Relaxed structures from a DFT study of C on S's site beside a vacancy of S in the same plane in free-standing monolayer 2H-WS2

They can include metastable forms and reference structures, such as a clean host or a free molecule. Learned potentials proposed many of the starting structures, and made any amorphous part.

A slab (CS70W36, charge -1, net moment 1 μB), relaxed in HSE06:
107
Lattice="18.9535 0 0 -9.4768 16.4142 0 0 0 19" pbc="T T F"
S -0.018 1.809 7.802
S -1.588 4.572 7.845
S 3.183 1.818 7.981
S 12.634 1.828 8.038
S 15.795 1.816 7.95
S 1.566 4.602 7.953
S 14.217 4.58 7.989
S -3.176 7.292 7.981
S 0.012 7.289 7.98
S -1.577 10.043 8.028
S -7.885 15.484 7.999
S -4.722 15.495 8.032
S 4.733 15.496 8.039
S 7.881 15.483 8.003
S 6.326 1.83 8.052
S 9.479 1.831 8.067
S 4.732 4.572 8.052
S 7.895 4.567 8.08
S 11.056 4.567 8.065
S 3.162 7.3 8.055
S 6.315 7.297 8.085
S 9.471 7.296 8.086
S 12.626 7.298 8.056
S -4.744 10.028 8.051
S 1.586 10.029 8.056
S 4.739 10.028 8.082
S 7.892 10.026 8.086
S 11.051 10.028 8.074
S -6.315 12.758 8.051
S -3.154 12.767 8.051
S 0.007 12.77 8.059
S 3.161 12.762 8.071
S 6.313 12.758 8.068
S 9.472 12.757 8.057
S -1.571 15.505 8.058
S 1.581 15.504 8.062
W -1.517 2.772 9.416
W -0.008 0.064 9.504
W 1.504 2.724 9.459
W 14.261 2.757 9.544
W -3.079 5.445 9.475
W -0.087 5.429 9.467
W -1.581 8.18 9.544
W 3.152 0.006 9.557
W 6.315 0.003 9.605
W 9.482 0.004 9.62
W 12.65 0.01 9.604
W 15.809 0.023 9.56
W 4.717 2.735 9.585
W 7.894 2.737 9.626
W 11.073 2.741 9.615
W 3.116 5.464 9.585
W 6.302 5.468 9.632
W 9.482 5.47 9.637
W 12.663 5.472 9.599
W -4.725 8.19 9.593
W 1.563 8.186 9.594
W 4.725 8.2 9.635
W 7.893 8.206 9.646
W 11.061 8.205 9.632
W -6.313 10.941 9.619
W -3.156 10.935 9.6
W -0.002 10.934 9.605
W 3.152 10.938 9.63
W 6.315 10.946 9.64
W 9.476 10.947 9.632
W -7.898 13.689 9.592
W -4.738 13.681 9.603
W -1.578 13.678 9.613
W 1.582 13.681 9.622
W 4.743 13.688 9.62
W 7.899 13.695 9.602
C -0.044 1.881 10.469
S 3.06 1.842 11.089
S 12.697 1.849 11.141
S 15.918 1.914 11.062
S 1.429 4.498 11.069
S 14.341 4.56 11.096
S -3.1 7.21 11.1
S -0.06 7.194 11.092
S -1.581 9.988 11.138
S -4.763 15.518 11.145
S -7.933 15.566 11.107
S 7.929 15.577 11.117
S 6.287 1.826 11.163
S 9.489 1.829 11.176
S 4.683 4.544 11.157
S 7.889 4.555 11.189
S 11.094 4.559 11.175
S 3.118 7.266 11.167
S 6.302 7.286 11.197
S 9.485 7.292 11.197
S 12.665 7.283 11.169
S -4.722 10.01 11.162
S 1.558 10.002 11.168
S 4.727 10.028 11.194
S 7.898 10.039 11.198
S 11.065 10.036 11.186
S -6.322 12.783 11.163
S -3.162 12.76 11.162
S -0.003 12.757 11.17
S 3.162 12.773 11.181
S 6.328 12.793 11.18
S 9.481 12.797 11.166
S -1.585 15.505 11.17
S 1.595 15.514 11.172
S 4.772 15.539 11.153

A slab (CS70W36, charge -2), relaxed in r2SCAN+rVV10:
107
Lattice="19.0199 0 0 -9.5099 16.4717 0 0 0 19" pbc="T T F"
S -0.006 1.798 7.776
S -1.594 4.557 7.877
S 3.188 1.83 8.006
S 15.839 1.821 7.962
S 1.564 4.605 7.983
S 14.269 4.597 8.013
S -3.185 7.318 8.002
S 0.006 7.299 8.013
S -1.584 10.077 8.05
S -7.92 15.539 8.023
S 7.92 15.54 8.019
S 6.348 1.835 8.069
S 9.511 1.836 8.084
S 12.676 1.833 8.052
S 4.751 4.589 8.065
S 7.925 4.582 8.097
S 11.096 4.584 8.082
S 3.168 7.324 8.073
S 6.336 7.324 8.102
S 9.506 7.322 8.104
S 12.673 7.325 8.077
S -4.759 10.064 8.073
S 1.587 10.058 8.077
S 4.753 10.063 8.1
S 7.92 10.062 8.104
S 11.092 10.064 8.094
S -6.338 12.804 8.071
S -3.168 12.813 8.072
S 0.004 12.813 8.078
S 3.17 12.805 8.088
S 6.336 12.805 8.083
S 9.507 12.799 8.076
S 4.75 15.549 8.052
S -4.745 15.552 8.053
S -1.58 15.559 8.078
S 1.584 15.556 8.078
W -1.468 2.729 9.444
W -0.006 0.095 9.532
W 1.487 2.719 9.486
W -0.108 5.438 9.511
W -3.076 5.479 9.505
W 3.159 0.009 9.583
W 6.334 0.003 9.629
W 9.514 0.003 9.642
W 12.693 0.008 9.622
W 15.867 0.019 9.574
W 4.739 2.75 9.607
W 7.921 2.744 9.647
W 11.11 2.748 9.635
W 14.297 2.774 9.563
W 3.137 5.483 9.606
W 12.708 5.493 9.621
W -4.738 8.22 9.62
W -1.59 8.212 9.574
W 1.564 8.21 9.621
W -6.334 10.982 9.645
W -3.167 10.975 9.627
W -0.003 10.972 9.631
W -7.927 13.733 9.618
W -4.756 13.731 9.629
W -1.584 13.726 9.637
W 1.586 13.728 9.644
W 4.758 13.737 9.639
W 7.929 13.74 9.623
W 6.325 5.487 9.652
W 9.517 5.488 9.659
W 4.739 8.229 9.657
W 7.92 8.235 9.668
W 11.102 8.235 9.656
W 3.161 10.975 9.653
W 6.336 10.986 9.661
W 9.51 10.985 9.655
C -0.044 1.901 10.531
S 3.068 1.857 11.116
S 15.965 1.918 11.066
S 1.448 4.511 11.099
S 14.395 4.582 11.121
S -3.108 7.239 11.141
S -0.066 7.215 11.131
S -7.969 15.623 11.137
S 7.962 15.634 11.143
S 6.31 1.832 11.192
S 9.521 1.834 11.202
S 12.737 1.853 11.166
S 4.704 4.562 11.183
S 7.918 4.571 11.214
S 11.133 4.573 11.202
S 3.129 7.288 11.195
S 6.323 7.312 11.221
S 9.518 7.317 11.223
S 12.711 7.309 11.196
S -4.737 10.047 11.193
S -1.587 10.027 11.17
S 1.562 10.036 11.198
S 4.742 10.063 11.219
S 7.924 10.074 11.224
S 11.104 10.071 11.215
S -6.344 12.829 11.196
S -3.173 12.808 11.192
S -0.003 12.803 11.198
S 3.172 12.818 11.207
S 6.349 12.84 11.205
S 9.513 12.84 11.194
S -4.784 15.576 11.175
S -1.591 15.56 11.197
S 1.601 15.568 11.197
S 4.791 15.595 11.173

A slab (CS70W36, charge -2, net moment 2 μB), relaxed in r2SCAN+rVV10:
107
Lattice="19.0199 0 0 -9.5099 16.4717 0 0 0 19" pbc="T T F"
S -0.024 1.831 7.801
S -1.592 4.61 7.833
S 1.611 4.6 7.913
S 3.194 1.821 7.976
S 6.349 1.829 8.043
S 12.667 1.825 8.026
S 15.853 1.833 7.954
S 4.763 4.582 8.034
S 14.232 4.58 7.957
S -3.181 7.327 7.967
S 0.013 7.346 7.951
S 3.181 7.331 8.033
S 12.668 7.324 8.043
S -4.76 10.066 8.043
S -1.584 10.073 8.027
S 1.592 10.074 8.044
S -3.167 12.811 8.05
S -7.921 15.549 8.003
S -4.742 15.548 8.03
S 4.75 15.556 8.036
S 7.911 15.552 8.009
S 9.506 1.83 8.058
S 7.923 4.579 8.067
S 11.083 4.578 8.051
S 6.342 7.325 8.071
S 9.504 7.323 8.074
S 4.758 10.071 8.072
S 7.922 10.069 8.08
S 11.09 10.068 8.069
S -6.34 12.808 8.051
S 0.003 12.814 8.055
S 3.172 12.813 8.066
S 6.337 12.813 8.066
S 9.504 12.812 8.057
S -1.58 15.555 8.055
S 1.582 15.554 8.057
W -1.53 2.822 9.43
W -0.022 5.448 9.423
W -0.012 0.088 9.515
W 1.513 2.736 9.458
W 14.291 2.764 9.537
W 15.868 5.421 9.45
W -1.578 8.198 9.538
W 3.165 0.01 9.561
W 6.335 0 9.606
W 9.511 0.001 9.619
W 12.687 0.008 9.603
W 15.859 0.032 9.565
W 4.739 2.744 9.579
W 7.92 2.743 9.621
W 11.102 2.746 9.608
W 3.141 5.478 9.563
W 6.328 5.487 9.622
W 9.512 5.488 9.629
W 12.697 5.482 9.587
W -4.742 8.216 9.58
W 1.572 8.219 9.574
W 4.746 8.232 9.623
W 7.922 8.237 9.64
W 11.099 8.233 9.625
W -6.334 10.981 9.619
W -3.167 10.972 9.602
W -0.002 10.973 9.604
W 3.164 10.98 9.626
W 6.337 10.991 9.637
W 9.51 10.991 9.632
W -7.927 13.744 9.597
W -4.755 13.729 9.607
W -1.585 13.724 9.616
W 1.585 13.728 9.623
W 4.757 13.743 9.622
W 7.925 13.752 9.606
C -0.048 1.908 10.484
S 3.076 1.855 11.092
S 12.729 1.852 11.143
S 15.964 1.938 11.069
S 1.45 4.517 11.062
S 14.366 4.56 11.106
S -3.122 7.205 11.08
S -0.039 7.203 11.076
S -1.585 10.012 11.138
S -7.963 15.63 11.117
S 7.954 15.645 11.127
S 6.309 1.832 11.165
S 9.517 1.833 11.178
S 4.703 4.562 11.151
S 7.916 4.57 11.186
S 11.125 4.572 11.172
S 3.132 7.289 11.15
S 6.324 7.313 11.191
S 9.517 7.317 11.194
S 12.711 7.304 11.16
S -4.737 10.037 11.163
S 1.566 10.033 11.165
S 4.744 10.063 11.191
S 7.925 10.076 11.199
S 11.104 10.069 11.187
S -6.345 12.828 11.171
S -3.173 12.802 11.171
S -0.004 12.799 11.177
S 3.172 12.818 11.185
S 6.348 12.842 11.186
S 9.513 12.846 11.173
S -4.78 15.573 11.154
S -1.592 15.558 11.176
S 1.596 15.566 11.177
S 4.783 15.6 11.161

A slab (CS70W36, charge -2), relaxed in HSE06:
107
Lattice="18.9535 0 0 -9.4768 16.4142 0 0 0 19" pbc="T T F"
S -0.005 1.788 7.784
S -1.586 4.538 7.887
S 3.179 1.823 8.007
S 15.784 1.815 7.966
S 1.558 4.593 7.985
S 14.219 4.583 8.017
S -3.174 7.29 8.006
S 0.008 7.272 8.015
S -7.89 15.484 8.025
S 7.892 15.485 8.019
S 6.326 1.829 8.07
S 9.478 1.83 8.085
S 12.631 1.828 8.053
S 4.737 4.574 8.066
S 7.898 4.566 8.098
S 11.058 4.569 8.084
S 3.159 7.299 8.074
S 6.315 7.299 8.103
S 9.473 7.298 8.106
S 12.628 7.301 8.08
S -4.742 10.028 8.076
S -1.578 10.042 8.051
S 1.582 10.022 8.079
S 4.737 10.028 8.101
S 7.893 10.027 8.106
S 11.054 10.029 8.097
S -6.315 12.759 8.074
S -3.156 12.768 8.074
S 0.004 12.768 8.08
S 3.159 12.76 8.089
S 6.315 12.76 8.084
S 9.475 12.754 8.078
S -4.727 15.497 8.054
S -1.574 15.504 8.078
S 1.579 15.502 8.079
S 4.733 15.494 8.053
W -1.46 2.713 9.447
W -0.005 0.089 9.527
W 1.486 2.712 9.481
W -0.106 5.422 9.511
W -3.066 5.46 9.506
W 3.149 0.008 9.58
W 6.313 0.003 9.625
W 9.481 0.003 9.638
W 12.649 0.008 9.619
W 15.811 0.017 9.57
W 4.724 2.742 9.604
W 7.894 2.735 9.643
W 11.071 2.739 9.631
W 14.244 2.767 9.562
W 3.129 5.464 9.603
W 6.305 5.469 9.648
W 12.663 5.475 9.62
W -4.721 8.191 9.619
W -1.584 8.184 9.572
W 1.559 8.181 9.619
W -6.312 10.943 9.643
W -3.156 10.937 9.624
W -0.003 10.934 9.627
W 3.151 10.936 9.649
W -7.899 13.685 9.616
W -4.739 13.683 9.626
W -1.579 13.678 9.634
W 1.581 13.68 9.64
W 4.741 13.688 9.635
W 7.902 13.692 9.62
W 9.484 5.47 9.656
W 4.724 8.201 9.653
W 7.894 8.206 9.665
W 11.062 8.207 9.654
W 6.314 10.948 9.657
W 9.477 10.946 9.653
C -0.043 1.896 10.526
S 3.058 1.851 11.106
S 15.904 1.906 11.06
S 1.449 4.495 11.092
S 14.341 4.567 11.117
S -3.096 7.215 11.137
S -0.066 7.193 11.126
S -7.94 15.569 11.13
S 7.934 15.579 11.135
S 6.288 1.827 11.184
S 9.488 1.828 11.194
S 12.691 1.846 11.158
S 4.69 4.547 11.176
S 7.891 4.555 11.206
S 11.094 4.557 11.194
S 3.121 7.263 11.187
S 6.302 7.287 11.213
S 9.484 7.292 11.216
S 12.665 7.284 11.191
S -4.72 10.012 11.187
S -1.58 9.991 11.163
S 1.558 10.001 11.19
S 4.727 10.029 11.211
S 7.897 10.039 11.216
S 11.065 10.037 11.208
S -6.322 12.784 11.188
S -3.162 12.763 11.185
S -0.002 12.758 11.19
S 3.162 12.773 11.198
S 6.328 12.795 11.196
S 9.48 12.795 11.187
S -4.766 15.522 11.167
S -1.585 15.506 11.189
S 1.595 15.513 11.189
S 4.774 15.539 11.165

A slab (CS70W36, charge +2), relaxed in rev-vdW-DF2:
107
Lattice="19.0394 0 0 -9.5197 16.4886 0 0 0 19" pbc="T T F"
S -0.019 1.832 7.809
S -1.612 4.616 7.79
S 1.585 4.638 7.927
S -3.2 7.341 7.937
S 0.013 7.332 7.945
S 3.191 1.827 7.972
S 6.358 1.844 8.04
S 9.525 1.838 8.043
S 12.69 1.843 8.024
S 15.882 1.837 7.953
S 4.758 4.589 8.037
S 11.101 4.588 8.039
S 14.267 4.601 7.954
S 3.176 7.339 8.031
S 12.672 7.332 8.02
S -4.768 10.075 8.01
S -1.589 10.096 7.992
S 1.596 10.086 8.022
S 11.1 10.073 8.039
S -6.344 12.812 8.023
S -3.163 12.831 8.02
S 0.01 12.831 8.027
S 3.172 12.827 8.047
S 6.34 12.816 8.045
S 9.513 12.813 8.029
S -7.902 15.553 7.978
S -4.733 15.562 8.009
S -1.578 15.581 8.036
S 1.593 15.582 8.04
S 4.75 15.567 8.019
S 7.899 15.559 7.991
S 7.926 4.586 8.058
S 6.345 7.332 8.059
S 9.511 7.324 8.054
S 4.761 10.072 8.052
S 7.922 10.07 8.056
W -1.548 2.859 9.43
W -0.104 5.448 9.444
W -3.12 5.476 9.446
W -0.002 0.013 9.518
W 1.529 2.775 9.464
W 14.335 2.767 9.547
W -1.588 8.219 9.523
W 6.346 0.008 9.605
W 9.525 0.006 9.618
W 12.71 0.017 9.606
W 15.862 0.019 9.573
W 4.726 2.737 9.592
W 7.942 2.748 9.626
W 11.116 2.758 9.615
W 3.138 5.488 9.583
W 6.33 5.502 9.63
W 9.52 5.495 9.632
W 12.716 5.501 9.589
W 1.566 8.241 9.581
W 4.743 8.239 9.628
W 7.934 8.241 9.637
W 11.105 8.245 9.618
W 14.284 8.232 9.575
W -6.339 10.986 9.604
W -3.177 10.988 9.584
W -0.005 10.986 9.592
W 3.172 10.988 9.621
W 6.339 10.996 9.631
W 9.517 10.991 9.62
W -7.933 13.75 9.584
W -4.759 13.736 9.595
W -1.577 13.739 9.604
W 1.585 13.748 9.616
W 4.764 13.751 9.618
W 7.933 13.755 9.599
W -6.334 16.481 9.563
C -0.055 1.822 10.359
S 3.076 1.841 11.106
S 16 1.935 11.091
S 1.428 4.545 11.072
S 14.404 4.59 11.104
S -3.125 7.249 11.087
S -0.067 7.225 11.087
S -1.594 10.033 11.14
S -7.945 15.613 11.132
S 7.942 15.631 11.141
S 6.326 1.837 11.18
S 9.535 1.834 11.2
S 12.748 1.865 11.162
S 4.709 4.568 11.176
S 7.923 4.579 11.206
S 11.143 4.587 11.19
S 3.125 7.312 11.173
S 6.333 7.327 11.21
S 9.529 7.325 11.209
S 12.716 7.322 11.174
S -4.744 10.053 11.168
S 1.563 10.058 11.177
S 4.748 10.073 11.207
S 7.931 10.083 11.207
S 11.117 10.08 11.192
S -6.349 12.83 11.171
S -3.17 12.815 11.171
S -0.003 12.81 11.183
S 3.169 12.831 11.193
S 6.354 12.844 11.194
S 9.524 12.842 11.178
S -4.771 15.572 11.168
S -1.59 15.572 11.184
S 1.603 15.587 11.19
S 4.78 15.603 11.182

A slab (CS70W36, charge +1, net moment 1 μB), relaxed in rev-vdW-DF2:
107
Lattice="19.0394 0 0 -9.5197 16.4886 0 0 0 19" pbc="T T F"
S -0.021 1.829 7.801
S -1.606 4.617 7.794
S 15.877 1.834 7.947
S 1.582 4.634 7.923
S -3.198 7.336 7.94
S 0.014 7.334 7.942
S 3.197 1.825 7.965
S 6.359 1.841 8.033
S 9.523 1.84 8.042
S 12.69 1.84 8.02
S 4.754 4.59 8.032
S 11.101 4.588 8.037
S 14.27 4.602 7.954
S 3.178 7.339 8.026
S 12.675 7.331 8.02
S -4.768 10.075 8.012
S -1.586 10.094 7.993
S 1.595 10.083 8.021
S 11.099 10.073 8.04
S -6.342 12.812 8.022
S -3.164 12.827 8.018
S 0.009 12.831 8.027
S 3.174 12.825 8.044
S 6.338 12.815 8.044
S 9.512 12.815 8.029
S -7.906 15.551 7.977
S -4.735 15.563 8.005
S -1.576 15.579 8.032
S 1.591 15.579 8.037
S 4.749 15.567 8.018
S 7.903 15.557 7.991
S 7.927 4.587 8.054
S 6.344 7.33 8.056
S 9.51 7.326 8.054
S 4.76 10.073 8.051
S 7.924 10.071 8.056
W -1.55 2.849 9.422
W -3.115 5.473 9.45
W -0.093 5.455 9.442
W -0.002 0.025 9.513
W 1.529 2.76 9.458
W 14.332 2.767 9.542
W -1.589 8.218 9.523
W 6.347 0.005 9.6
W 9.526 0.006 9.614
W 12.706 0.015 9.602
W 15.865 0.021 9.568
W 4.735 2.74 9.584
W 7.936 2.75 9.621
W 11.118 2.757 9.611
W 3.13 5.492 9.578
W 6.329 5.496 9.625
W 9.522 5.496 9.628
W 12.716 5.499 9.587
W -4.753 8.231 9.574
W 1.568 8.234 9.578
W 4.746 8.239 9.625
W 7.93 8.242 9.635
W 11.106 8.243 9.617
W -6.341 10.987 9.604
W -3.174 10.985 9.583
W -0.002 10.986 9.59
W 3.168 10.989 9.619
W 6.34 10.993 9.63
W 9.518 10.995 9.619
W -7.931 13.748 9.583
W -4.756 13.738 9.592
W -1.581 13.74 9.602
W 1.587 13.745 9.613
W 4.763 13.751 9.615
W 7.93 13.755 9.597
W -6.339 16.486 9.556
C -0.053 1.845 10.368
S 3.082 1.843 11.102
S 15.996 1.932 11.086
S 1.428 4.539 11.07
S 14.402 4.588 11.101
S -3.122 7.246 11.088
S -0.063 7.228 11.086
S -1.59 10.032 11.138
S -7.947 15.617 11.124
S 7.946 15.634 11.134
S 6.324 1.834 11.175
S 9.532 1.837 11.192
S 12.749 1.863 11.157
S 4.704 4.567 11.169
S 7.924 4.579 11.201
S 11.141 4.585 11.185
S 3.128 7.31 11.171
S 6.331 7.323 11.206
S 9.527 7.326 11.205
S 12.718 7.321 11.172
S -4.744 10.054 11.165
S 1.564 10.053 11.174
S 4.747 10.073 11.203
S 7.932 10.083 11.205
S 11.116 10.08 11.19
S -6.346 12.832 11.168
S -3.171 12.814 11.168
S -0.004 12.812 11.179
S 3.171 12.83 11.191
S 6.352 12.844 11.191
S 9.524 12.847 11.176
S -4.772 15.577 11.161
S -1.589 15.573 11.18
S 1.601 15.585 11.185
S 4.78 15.605 11.176

A slab (CS70W36), relaxed in rev-vdW-DF2:
107
Lattice="19.0394 0 0 -9.5197 16.4886 0 0 0 19" pbc="T T F"
S -0.022 1.826 7.79
S -1.599 4.619 7.802
S 15.871 1.827 7.941
S 1.579 4.633 7.928
S 0.014 7.335 7.948
S 3.205 1.822 7.961
S 6.36 1.837 8.032
S 9.523 1.841 8.046
S 12.69 1.837 8.02
S 4.751 4.592 8.033
S 11.102 4.588 8.041
S 14.275 4.602 7.959
S -3.194 7.333 7.951
S 3.178 7.338 8.03
S 12.679 7.332 8.028
S -4.766 10.076 8.022
S -1.584 10.091 8.002
S 1.594 10.081 8.03
S 11.098 10.074 8.048
S -6.339 12.812 8.028
S -3.165 12.824 8.025
S 0.008 12.83 8.035
S 3.175 12.822 8.049
S 6.337 12.814 8.049
S 9.513 12.819 8.036
S -7.91 15.55 7.981
S -4.736 15.563 8.008
S -1.574 15.576 8.035
S 1.588 15.575 8.04
S 4.749 15.566 8.021
S 7.907 15.554 7.994
S 7.929 4.588 8.057
S 6.343 7.329 8.062
S 9.511 7.329 8.06
S 4.76 10.074 8.059
S 7.926 10.073 8.062
W -1.552 2.834 9.41
W -0.003 0.041 9.508
W 1.526 2.741 9.454
W 14.331 2.766 9.541
W -3.107 5.468 9.459
W -0.084 5.46 9.45
W -1.588 8.217 9.533
W 3.178 0.004 9.554
W 6.349 0.001 9.601
W 9.526 0.005 9.616
W 12.704 0.011 9.603
W 15.869 0.026 9.566
W 4.741 2.742 9.581
W 7.932 2.751 9.622
W 11.121 2.756 9.612
W 3.124 5.494 9.58
W 6.329 5.493 9.628
W 9.523 5.496 9.631
W 12.718 5.497 9.592
W -4.75 8.23 9.582
W 1.57 8.23 9.585
W 4.747 8.239 9.63
W 7.928 8.244 9.64
W 11.109 8.243 9.623
W -6.342 10.988 9.61
W -3.171 10.984 9.592
W -0.001 10.986 9.598
W 3.166 10.989 9.625
W 6.342 10.994 9.636
W 9.518 10.998 9.626
W -7.927 13.749 9.587
W -4.755 13.74 9.597
W -1.583 13.74 9.607
W 1.589 13.744 9.618
W 4.76 13.75 9.619
W 7.927 13.757 9.6
C -0.05 1.874 10.381
S 3.085 1.844 11.103
S 15.993 1.928 11.084
S 1.427 4.53 11.073
S 14.403 4.583 11.105
S -3.12 7.242 11.098
S -0.059 7.231 11.095
S -1.588 10.032 11.146
S -7.952 15.625 11.119
S 7.95 15.642 11.13
S 6.321 1.832 11.176
S 9.532 1.838 11.191
S 12.753 1.86 11.156
S 4.701 4.565 11.17
S 7.924 4.578 11.202
S 11.142 4.583 11.187
S 3.13 7.305 11.178
S 6.33 7.32 11.209
S 9.527 7.327 11.207
S 12.721 7.318 11.176
S -4.743 10.054 11.171
S 1.564 10.051 11.179
S 4.747 10.073 11.207
S 7.934 10.084 11.21
S 11.115 10.08 11.195
S -6.344 12.834 11.173
S -3.172 12.815 11.173
S -0.003 12.815 11.182
S 3.173 12.829 11.196
S 6.351 12.846 11.194
S 9.525 12.854 11.179
S -4.774 15.582 11.16
S -1.589 15.574 11.183
S 1.599 15.584 11.188
S 4.782 15.608 11.174

A slab (CS70W36, charge -1, net moment 1 μB), relaxed in rev-vdW-DF2:
107
Lattice="19.0394 0 0 -9.5197 16.4886 0 0 0 19" pbc="T T F"
S -0.016 1.816 7.781
S -1.595 4.592 7.829
S 15.867 1.825 7.941
S 1.573 4.621 7.942
S 3.196 1.826 7.972
S 6.356 1.837 8.04
S 12.691 1.835 8.026
S 4.753 4.592 8.039
S 14.282 4.6 7.977
S -3.19 7.327 7.968
S 0.012 7.323 7.968
S 3.175 7.334 8.041
S 12.684 7.331 8.042
S -4.765 10.075 8.037
S -1.584 10.089 8.016
S 1.593 10.076 8.042
S -6.343 12.816 8.039
S -3.168 12.825 8.038
S 0.007 12.828 8.046
S 9.515 12.817 8.045
S -7.921 15.555 7.99
S -4.743 15.566 8.019
S -1.578 15.576 8.045
S 1.588 15.574 8.049
S 4.754 15.566 8.027
S 7.918 15.556 7.995
S 9.522 1.839 8.055
S 7.931 4.587 8.067
S 11.106 4.587 8.051
S 6.343 7.33 8.072
S 9.514 7.329 8.072
S 4.759 10.074 8.069
S 7.928 10.073 8.073
S 11.101 10.074 8.061
S 3.175 12.821 8.058
S 6.341 12.817 8.055
W -1.517 2.786 9.423
W -0.006 0.069 9.515
W 1.508 2.734 9.466
W 14.325 2.769 9.549
W -3.092 5.472 9.48
W -0.091 5.453 9.473
W -1.588 8.218 9.549
W 3.168 0.006 9.564
W 6.344 0.002 9.61
W 9.525 0.004 9.625
W 12.706 0.009 9.609
W 15.878 0.022 9.567
W 4.74 2.746 9.59
W 7.93 2.748 9.63
W 11.123 2.753 9.619
W 3.13 5.489 9.589
W 6.33 5.492 9.636
W 9.525 5.494 9.641
W 12.721 5.496 9.603
W -4.746 8.229 9.597
W 1.568 8.225 9.598
W 4.745 8.238 9.639
W 7.928 8.243 9.65
W 11.112 8.243 9.635
W -6.341 10.991 9.623
W -3.17 10.985 9.605
W -0.002 10.985 9.61
W 3.166 10.988 9.634
W 6.343 10.996 9.644
W 9.519 10.997 9.636
W -4.758 13.743 9.608
W -1.585 13.74 9.617
W 1.589 13.743 9.627
W -7.932 13.751 9.598
W 4.763 13.751 9.625
W 7.933 13.757 9.607
C -0.046 1.889 10.477
S 3.076 1.85 11.111
S 15.991 1.924 11.082
S 1.435 4.521 11.089
S 14.407 4.582 11.116
S -3.115 7.244 11.121
S -0.06 7.228 11.113
S -7.967 15.635 11.131
S 7.963 15.647 11.139
S 6.317 1.833 11.185
S 9.532 1.837 11.198
S 12.754 1.857 11.163
S 4.703 4.564 11.179
S 7.925 4.576 11.21
S 11.144 4.58 11.197
S 3.131 7.3 11.188
S 6.33 7.319 11.217
S 9.528 7.326 11.217
S 12.723 7.317 11.189
S -1.588 10.034 11.16
S 1.565 10.049 11.19
S -4.743 10.056 11.183
S 4.748 10.073 11.215
S 7.934 10.084 11.219
S 11.116 10.081 11.207
S -6.349 12.84 11.186
S -3.175 12.818 11.184
S -0.003 12.816 11.192
S 3.175 12.83 11.203
S 6.355 12.85 11.202
S 9.524 12.855 11.188
S -4.783 15.588 11.168
S -1.591 15.575 11.192
S 1.602 15.584 11.195
S 4.791 15.609 11.177

A slab (CS70W36, charge -2), relaxed in rev-vdW-DF2:
107
Lattice="19.0394 0 0 -9.5197 16.4886 0 0 0 19" pbc="T T F"
S -0.007 1.8 7.768
S 15.857 1.823 7.949
S -1.595 4.563 7.864
S 3.192 1.832 7.991
S 12.69 1.835 8.036
S 1.566 4.611 7.968
S 4.756 4.592 8.049
S 14.285 4.603 7.999
S -3.187 7.326 7.988
S 0.007 7.307 7.998
S -1.585 10.088 8.034
S -7.928 15.556 8.01
S -4.749 15.568 8.037
S 4.756 15.566 8.037
S 7.928 15.557 8.006
S 6.355 1.836 8.052
S 9.521 1.837 8.067
S 7.933 4.586 8.08
S 11.109 4.588 8.065
S 3.171 7.332 8.056
S 6.343 7.331 8.086
S 9.516 7.33 8.088
S 12.686 7.333 8.061
S -4.763 10.075 8.057
S 1.589 10.07 8.061
S 4.758 10.074 8.083
S 7.929 10.073 8.088
S 11.104 10.075 8.078
S -6.343 12.818 8.056
S -3.17 12.826 8.056
S 0.005 12.826 8.062
S 3.173 12.819 8.072
S 6.343 12.819 8.067
S 9.517 12.814 8.061
S -1.581 15.575 8.061
S 1.587 15.572 8.061
W -1.473 2.735 9.445
W -0.004 0.092 9.534
W 1.492 2.724 9.485
W -0.106 5.444 9.51
W -3.079 5.485 9.505
W 3.164 0.008 9.581
W 6.342 0.003 9.625
W 9.524 0.003 9.638
W 12.706 0.008 9.619
W 15.882 0.02 9.573
W 7.93 2.746 9.643
W 4.746 2.751 9.604
W 11.122 2.75 9.631
W 14.312 2.776 9.562
W 3.14 5.488 9.603
W 6.332 5.492 9.648
W 12.721 5.498 9.618
W -4.741 8.23 9.617
W -1.591 8.221 9.572
W 1.565 8.22 9.618
W -6.34 10.994 9.641
W -3.17 10.987 9.623
W -0.003 10.984 9.627
W 3.164 10.987 9.649
W -7.933 13.747 9.617
W -4.76 13.745 9.626
W -1.585 13.741 9.634
W 1.588 13.742 9.64
W 4.762 13.751 9.636
W 7.936 13.755 9.621
W 9.528 5.493 9.655
W 4.743 8.238 9.652
W 7.929 8.243 9.664
W 11.113 8.244 9.652
W 6.342 10.998 9.657
W 9.52 10.997 9.652
C -0.043 1.9 10.538
S 3.072 1.859 11.125
S 15.981 1.92 11.079
S 1.453 4.515 11.109
S 14.408 4.587 11.131
S -0.064 7.225 11.141
S -7.974 15.638 11.149
S 6.318 1.834 11.202
S 9.532 1.836 11.211
S 12.75 1.854 11.176
S 4.71 4.566 11.192
S 7.927 4.575 11.222
S 11.145 4.577 11.21
S -3.112 7.249 11.152
S 3.133 7.296 11.203
S 6.33 7.319 11.229
S 9.528 7.325 11.231
S 12.724 7.317 11.205
S -1.587 10.038 11.18
S 1.565 10.047 11.207
S -4.742 10.058 11.202
S 4.748 10.074 11.227
S 7.933 10.084 11.232
S 11.116 10.082 11.224
S -6.349 12.842 11.206
S -3.175 12.821 11.201
S -0.002 12.816 11.207
S 3.175 12.831 11.216
S 6.355 12.853 11.215
S 9.523 12.853 11.204
S -4.787 15.592 11.185
S -1.592 15.576 11.206
S 1.602 15.584 11.207
S 4.796 15.611 11.184
S 7.969 15.649 11.154
